Relaxed structures: amorphous SiO2/HfO2 with an oxide layer of 75% Mg and 25% Hg

Each slab has the added oxide between SiO2 below and HfO2 above. Learned potentials melted, quenched and relaxed it. DFT then relaxed only its middle, for up to 12 steps.

A slab (Hf24Hg2Mg6O104Si24), relaxed in r2SCAN:
160
Lattice="10.5 0 0 0 10.5 0 0 0 28" pbc="T T F"
O 7.371 4.934 5.247
O 4.651 5.591 5.219
O 6.246 7.569 5.433
O 1.428 1.684 5.494
O 9.384 2.866 5.488
O 2.756 3.813 5.455
Si 6.162 5.963 5.736
O 9.777 0.232 5.758
O 4.251 1.66 5.92
Si 3.29 5.213 6.037
O 2.093 6.323 6.05
Si 10.389 1.69 6.062
Si 2.782 2.344 6.143
O 6.855 2.518 6.098
Si 8.045 3.649 6.075
O 6.211 10.37 6.059
O 8.3 8.687 6.207
O 0.492 8.458 6.397
Si 6.706 8.83 6.379
Si 5.757 1.38 6.534
Si 9.676 9.382 6.642
Si 1.117 7.121 7.088
O 6.214 5.723 7.341
O 8.59 4.231 7.515
O 3.717 4.89 7.567
O 10.267 6.33 7.574
O 10.495 1.789 7.694
O 2.528 2.356 7.761
O 6.161 8.542 7.876
O 5.701 1.542 8.146
O 9.468 9.701 8.213
Si 9.78 4.975 8.34
O 0.676 4.146 8.379
Si 5.046 5.304 8.373
O 2.06 7.514 8.359
Si 1.121 2.605 8.535
O 5.689 4.039 9.186
Si 5.371 8.159 9.235
O 4.825 6.626 9.267
O 3.997 9.083 9.31
Si 5.668 2.445 9.476
Si 2.478 8.536 9.495
Si 10.2 9.502 9.648
O 1.347 9.694 9.568
O 9.165 5.428 9.754
O 1.012 2.265 10.066
O 9.925 7.981 10.123
O 4.301 2.278 10.351
O 6.736 1.868 10.55
O 2.94 4.607 10.563
O 6.293 8.318 10.555
O 9.665 0.063 10.735
Si 9.507 6.587 10.856
O 2.457 7.698 10.911
Si 3.505 3.341 11.26
Mg 1.977 5.8 11.659
O 8.166 6.836 11.727
Mg 0.679 2.903 11.824
O 0.117 6.034 11.834
Si 6.702 7.53 11.947
Hg 3.274 0.485 12.012
O 2.526 2.33 12.089
Si 6.827 1.857 12.188
Si 9.522 0.367 12.318
O 5.737 6.266 12.297
O 4.138 9.146 12.308
Si 2.852 8.178 12.438
O 8.06 0.938 12.595
O 7.095 3.413 12.578
O 4.196 3.86 12.794
O 0.083 1.411 12.958
O 1.663 9.148 12.967
O 5.612 1.215 13.089
O 9.592 9.421 13.077
O 1.577 4.347 13.233
O 2.832 6.823 13.24
O 6.828 8.473 13.223
Hf 6.019 4.716 13.49
Mg 5.502 9.723 13.646
Si 2.901 3.705 13.922
Si 0.38 9.018 13.935
Hg 8.805 6.756 14.389
O 0.224 7.498 14.517
Mg 1.652 6.038 14.577
O 2.904 2.28 14.654
Mg 0.937 1.659 14.884
Mg 4.841 1.751 14.909
O 7.24 5.592 14.851
O 4.198 10.088 15.04
O 3.273 4.842 15.062
O 0.577 10.059 15.138
O 5.757 3.618 15.26
O 0.229 3.389 15.591
Hf 6.761 4.624 16.73
O 1.601 6.041 16.721
O 9.11 0.524 16.847
O 5.029 1.228 16.783
O 5.324 6.151 16.823
O 1.762 0.912 16.87
Hf 3.637 10.216 16.885
O 8.809 5.387 17.016
Hf 0.183 4.435 17.144
Hf 3.594 4.985 17.075
Hf 0.226 9.926 17.149
O 2.074 8.879 17.47
O 7.368 2.924 17.714
O 2.192 3.713 17.797
O 4.993 3.839 17.907
O 7.328 8.11 18.022
O 10.209 8.153 17.963
O 4.655 8.957 17.968
Hf 8.733 1.619 18.392
O 10.309 2.968 18.448
Hf 1.605 7.205 18.418
Hf 5.562 7.347 18.444
Hf 5.512 1.98 18.473
Hf 8.712 6.832 18.484
Hf 1.698 1.963 18.553
O 3.45 6.228 18.773
O 3.551 1.002 18.915
O 0.151 0.485 18.977
O 7.028 0.704 19.038
O 7.004 5.722 18.979
O 0.118 5.835 18.995
O 1.8 1.835 20.621
O 5.294 1.833 20.615
O 8.803 1.836 20.613
O 1.8 7.083 20.617
O 5.297 7.084 20.617
O 8.801 7.087 20.615
O 1.798 4.561 20.811
O 5.295 4.563 20.806
O 8.797 4.565 20.808
O 1.8 9.81 20.809
O 5.296 9.812 20.813
O 8.8 9.816 20.809
Hf 0.051 0.432 21.102
Hf 3.548 0.431 21.106
Hf 7.048 0.43 21.1
Hf 0.047 5.681 21.1
Hf 3.546 5.682 21.102
Hf 7.047 5.681 21.1
Hf 1.797 3.097 22.202
Hf 5.296 3.096 22.196
Hf 8.797 3.095 22.195
Hf 1.798 8.346 22.2
Hf 5.298 8.345 22.201
Hf 8.799 8.348 22.197
O 0.048 1.807 22.572
O 3.549 1.808 22.575
O 7.049 1.806 22.566
O 0.045 4.248 22.626
O 3.548 4.249 22.628
O 7.045 4.246 22.622
O 0.048 7.058 22.569
O 3.547 7.056 22.572
O 7.049 7.057 22.569
O 0.048 9.499 22.627
O 3.546 9.498 22.633
O 7.048 9.498 22.626

A slab (Hf24Hg2Mg6O104Si24), relaxed in r2SCAN:
160
Lattice="10.5 0 0 0 10.5 0 0 0 29" pbc="T T F"
O 0.847 8.879 5.432
O 0.932 1.259 5.648
O 0.265 6.257 5.759
O 2.784 7.264 5.775
Si 1.23 7.497 6.203
Si 0.783 10.255 6.284
O 1.045 3.868 6.353
O 8.918 4.305 6.421
O 5.348 8.243 6.385
O 4.71 5.647 6.512
Si 4.135 7.156 6.632
Si 10.377 4.962 6.666
Si 1.398 2.364 6.777
O 9.794 10.191 6.88
O 8.168 1.87 7.003
O 2.973 2.084 7.079
O 4.761 0.127 7.169
O 6.418 3.913 7.2
O 2.071 10.156 7.302
Si 7.937 3.423 7.376
O 7.31 9.97 7.385
Si 5.804 9.42 7.453
Si 8.584 0.428 7.627
Si 3.33 0.616 7.708
Si 5.347 4.935 7.828
O 1.03 7.616 7.832
O 0.608 2.029 8.158
O 10.328 5.417 8.228
O 3.703 7.353 8.19
O 4.253 4.157 8.737
O 8.192 3.64 8.95
O 5.888 6.121 8.85
Si 0.256 6.779 8.997
O 5.713 8.797 8.957
O 9.165 0.664 9.149
Si 4.938 7.411 9.247
O 3.46 0.611 9.316
Si 10.497 1.502 9.555
O 9.478 7.252 9.867
O 1.47 6.722 10.081
Si 3.711 3.863 10.282
O 1.051 0.609 10.354
O 2.586 2.714 10.402
O 10.115 2.782 10.488
Si 8.697 3.54 10.456
Si 2.605 1.068 10.608
O 4.205 7.383 10.661
O 8.768 4.992 11.086
O 3.07 5.126 11.138
Si 2.755 6.736 11.055
O 4.959 3.385 11.193
Si 9.059 6.551 11.288
O 7.717 2.703 11.429
O 7.856 0.024 11.761
O 3.161 0.475 11.95
O 7.787 7.337 11.884
Si 7.378 1.461 12.343
O 10.255 6.627 12.375
O 2.424 7.523 12.429
Si 5.136 3.24 12.799
O 5.882 1.696 12.907
O 10.303 9.779 12.96
Si 8.794 10.098 13.071
Mg 0.71 8.132 13.182
O 6.001 4.438 13.353
O 5.677 7.638 13.438
Si 7.286 7.627 13.404
Mg 3.982 0.912 13.556
Hg 1.137 5.159 13.584
O 8.373 1.179 13.704
O 3.85 2.879 13.713
Mg 3.848 8.177 13.728
O 7.958 9.014 13.912
O 7.674 6.493 14.513
O 3.553 6.452 14.71
Hf 5.529 5.852 14.76
O 3.928 9.893 14.804
O 0.75 7.193 14.916
O 2.117 4.107 15.591
Mg 9.423 6.467 15.565
Hg 8.376 1.894 15.671
O 10.232 4.709 15.668
Mg 3.883 3.128 15.754
O 0.383 1.956 15.902
O 5.035 1.483 16.048
O 5.29 4.402 16.09
Hf 2.076 6.165 16.08
O 6.214 9.615 16.149
Si 4.787 10.342 16.142
Si 0.673 3.513 16.231
O 5.572 6.902 16.425
O 8.894 7.631 17.031
Hf 6.938 8.05 17.243
O 8.804 2.596 17.486
O 3.387 6.232 17.616
O 1.009 6.939 17.614
O 4.088 10.371 17.636
O 1.28 10.142 17.712
O 3.701 3.202 17.817
O 0.915 3.405 17.84
O 9.22 10.293 17.796
Hf 0.144 1.355 18.029
Hf 5.206 5.276 17.998
Hf 10.486 8.595 18.13
Hf 5.131 1.81 18.261
O 6.253 3.592 18.542
O 6.755 6.373 18.533
O 6.641 9.046 18.87
O 6.825 1.315 19.22
Hf 8.071 3.152 19.329
Hf 2.755 10.094 19.314
O 1.577 1.491 19.436
Hf 2.41 3.428 19.414
Hf 2.468 6.757 19.418
Hf 8.017 10.245 19.443
Mg 8.314 6.588 19.587
O 1.378 8.513 19.635
O 4.069 1.354 19.836
O 9.378 1.517 19.799
O 9.027 4.812 19.786
O 4.073 5.016 19.782
O 1.469 5.091 19.767
O 3.864 8.416 19.804
O 9.234 8.415 19.759
O 2.843 3.191 21.486
O 8.09 3.189 21.482
O 2.838 6.683 21.488
O 8.087 6.683 21.49
O 2.841 10.182 21.489
O 8.09 10.18 21.488
O 0.116 3.186 21.683
O 5.367 3.184 21.678
O 0.113 6.685 21.691
O 5.364 6.683 21.685
O 0.115 10.182 21.686
O 5.365 10.183 21.683
Hf 4.253 1.435 21.972
Hf 9.504 1.434 21.969
Hf 4.25 4.934 21.971
Hf 9.5 4.934 21.975
Hf 4.25 8.432 21.972
Hf 9.501 8.434 21.978
Hf 1.588 3.185 23.07
Hf 6.838 3.185 23.067
Hf 1.587 6.683 23.075
Hf 6.835 6.683 23.073
Hf 1.586 10.182 23.073
Hf 6.836 10.182 23.071
O 2.881 1.436 23.442
O 8.129 1.437 23.436
O 2.879 4.934 23.444
O 8.129 4.933 23.447
O 2.878 8.433 23.443
O 8.128 8.434 23.448
O 0.44 1.435 23.496
O 5.69 1.436 23.496
O 0.438 4.932 23.502
O 5.688 4.933 23.496
O 0.438 8.436 23.506
O 5.688 8.434 23.498
